Ca2Cd2SbAsI2 (Fmm2)

Ca2Cd2SbAsI2 was modelled from CaMgAsI (Pmm2; itself a randomly generated crystal) by replacing Mg by Cd, then replacing 50% of the As by Sb in an ordered pattern.

Method
PBE: plane-wave DFT (VASP), gave the structure
PBE0@PBE: hybrid DFT (GPAW), at the PBE geometry
PET-OMat-S+D3(BJ): machine-learned potential, relaxed for itself

Computing times, on virtual CPUs of a shared server
Method | k-points | One run
PBE (VASP) | 4×4×4 | not given
MS2 (VASP) | 4×4×4 | not given
PBE0@PBE (GPAW) | 3×3×3 | 4.3 min on 4 CPUs
PET-OMat-S+D3(BJ) | n/a | under 1 s on 1 CPU
One run is the wall time to compute the 8-atom cell from scratch, at fixed geometry with those k-points, plus any analysis of its bands, orbitals and charges, which differs between methods.

The PBE0@PBE k-mesh misses a band edge, which was reached by a step of 0.10 eV along the PBE bands. Spin-orbit coupling is left out of the properties listed below, though the crystal holds I. The formation energy's elemental references include the I2 molecule.

Structure
The crystal is orthorhombic (Fmm2). Its primitive cell in JSON:
{"lattice_angstrom": [[-4.8149, 5.1839, 0.0], [-4.8149, -5.1839, 0.0], [4.8149, 0.0, 6.7925]], "species": ["Cd", "Cd", "Ca", "Ca", "Sb", "As", "I", "I"], "fractional": [[0.4236, 0.9236, 0.8645], [0.9409, 0.4409, 0.8645], [0.2274, 0.2548, 0.4822], [0.7548, 0.7274, 0.4822], [0.5967, 0.0967, 0.6935], [0.1, 0.6, 0.7], [0.8464, 0.8464, 0.1927], [0.3464, 0.3464, 0.1927]]}

Properties
Property | PBE | PBE0@PBE | PET-OMat-S+D3(BJ)
Band gap (eV) | 1.11 | 2.37 | n/a
Formation energy (eV/atom) | −0.727 | n/a | −0.699
Volume per atom (Å³) | 42.38 | n/a | 39.58
Bulk modulus (GPa) | 16 | n/a | n/a

In PBE the gap is indirect; the valence edge is mainly Sb p and As p.

Stability
At 0 K, PBE finds no imaginary vibration at the zone centre, though PET-OMat-S+D3(BJ) finds almost no stiffness against one strain.